Relaxed structures: Fm-3m PbF2(111) on P-31m InSiTe3(0001)

3 cells of PbF2(111) on 1 of InSiTe3(0001), with [11-2] along [11-20]; the film is strained by −1.9% and −1.9% in the plane and +2.3% along its normal. The learned potential PET-MAD placed the film on the substrate, for up to three pairs of terminations. DFT then relaxed up to 6 Å on each side of the interface, with the rest of the substrate held and the rest of the film rigid, and the same atoms of each slab alone.

The interface (36 F, 8 In, 18 Pb, 8 Si and 24 Te atoms), relaxed in r2SCAN+rVV10:
94
Lattice="7.0799 0 0 -3.54 6.1314 0 0 0 60.48" pbc="T T F"
Te 1.199 2.07 6.717
Te 4.736 4.049 6.714
Te 1.137 6.126 6.716
Si 3.537 6.126 7.455
In 3.541 2.046 8.605
In 0.002 4.087 8.605
Si 0 0 9.754
Te 2.398 0 10.495
Te -1.199 2.077 10.495
Te 2.341 4.055 10.495
Te 4.682 0 13.905
Te 1.199 2.077 13.905
Te -2.341 4.055 13.905
Si 0 0 14.647
In 3.54 2.044 15.803
In 0 4.088 15.803
Si 0 0 16.959
Te 2.398 0 17.701
Te -1.199 2.077 17.701
Te 2.341 4.055 17.701
Te 4.682 0 21.111
Te 1.199 2.077 21.111
Te -2.341 4.055 21.111
Si 0 0 21.853
In 3.54 2.044 23.009
In 0 4.088 23.009
Si 0 0 24.165
Te 2.398 0 24.907
Te -1.199 2.077 24.907
Te 2.341 4.055 24.907
Te 4.665 0.006 28.232
Te 1.182 2.081 28.231
Te 4.723 4.061 28.233
Si 7.063 0.006 28.98
In 3.522 2.052 30.116
In -0.016 4.095 30.116
Si 7.06 0.008 31.292
Te 2.387 0.01 31.993
Te 5.859 2.092 31.993
Te 2.317 4.057 31.996
F 7.029 0.033 34.756
F 3.489 2.077 34.838
F -0.053 4.119 34.837
Pb 2.306 0.033 35.628
Pb 5.847 2.076 35.63
Pb 2.307 4.121 35.627
F 4.67 0.033 36.557
F 1.126 2.076 36.556
F 4.665 4.123 36.556
F 2.308 0.032 38.131
F 5.845 2.077 38.132
F 2.306 4.12 38.13
Pb 4.666 0.033 39.073
Pb 1.126 2.077 39.072
Pb 4.666 4.12 39.072
F 7.026 0.033 39.965
F 3.486 2.076 39.965
F -0.054 4.12 39.965
F 4.667 0.034 41.656
F 1.127 2.077 41.656
F 4.667 4.121 41.656
Pb 7.028 0.032 42.553
Pb 3.488 2.076 42.553
Pb -0.051 4.12 42.553
F 2.306 0.033 43.445
F 5.846 2.076 43.445
F 2.306 4.12 43.445
F 7.027 0.034 45.136
F 3.487 2.077 45.136
F -0.053 4.121 45.136
Pb 2.308 0.032 46.033
Pb 5.848 2.076 46.033
Pb 2.308 4.12 46.033
F 4.666 0.033 46.926
F 1.126 2.076 46.926
F 4.666 4.12 46.926
F 2.307 0.034 48.617
F 5.847 2.077 48.617
F 2.307 4.121 48.617
Pb 4.665 0.033 49.53
Pb 1.125 2.077 49.53
Pb 4.665 4.121 49.53
F 7.026 0.032 50.482
F 3.486 2.076 50.482
F -0.054 4.12 50.482
F 4.665 0.033 52.028
F 1.125 2.076 52.028
F 4.665 4.12 52.028
Pb 7.022 0.031 52.994
Pb 3.483 2.075 52.994
Pb -0.057 4.118 52.994
F 2.304 0.034 53.754
F 5.844 2.078 53.754
F 2.304 4.121 53.754

The strained slab of Fm-3m PbF2(111) alone (36 F and 18 Pb atoms), relaxed in r2SCAN+rVV10:
54
Lattice="7.0799 0 0 -3.54 6.1314 0 0 0 32" pbc="T T F"
F 7.026 0.035 6.58
F 3.487 2.078 6.576
F -0.052 4.122 6.581
Pb 2.306 0.033 7.33
Pb 5.846 2.077 7.332
Pb 2.307 4.12 7.332
F 4.667 0.034 8.281
F 1.127 2.077 8.282
F 4.666 4.121 8.281
F 2.305 0.034 9.813
F 5.845 2.078 9.814
F 2.306 4.12 9.813
Pb 4.666 0.034 10.772
Pb 1.125 2.077 10.773
Pb 4.665 4.121 10.772
F 7.026 0.033 11.674
F 3.486 2.077 11.674
F -0.054 4.121 11.674
F 4.667 0.034 13.365
F 1.127 2.078 13.365
F 4.667 4.122 13.365
Pb 7.028 0.033 14.262
Pb 3.488 2.077 14.262
Pb -0.052 4.121 14.262
F 2.306 0.033 15.155
F 5.846 2.077 15.155
F 2.306 4.121 15.155
F 7.027 0.034 16.846
F 3.487 2.078 16.846
F -0.053 4.122 16.846
Pb 2.308 0.033 17.743
Pb 5.848 2.077 17.743
Pb 2.308 4.121 17.743
F 4.666 0.033 18.636
F 1.126 2.077 18.636
F 4.666 4.121 18.636
F 2.307 0.034 20.327
F 5.847 2.078 20.327
F 2.307 4.122 20.327
Pb 4.664 0.034 21.24
Pb 1.124 2.078 21.24
Pb 4.664 4.122 21.24
F 7.025 0.033 22.192
F 3.485 2.077 22.192
F -0.055 4.12 22.192
F 4.665 0.034 23.738
F 1.125 2.077 23.738
F 4.665 4.121 23.738
Pb 7.022 0.032 24.704
Pb 3.482 2.075 24.704
Pb -0.058 4.119 24.704
F 2.304 0.035 25.463
F 5.843 2.078 25.463
F 2.303 4.122 25.463
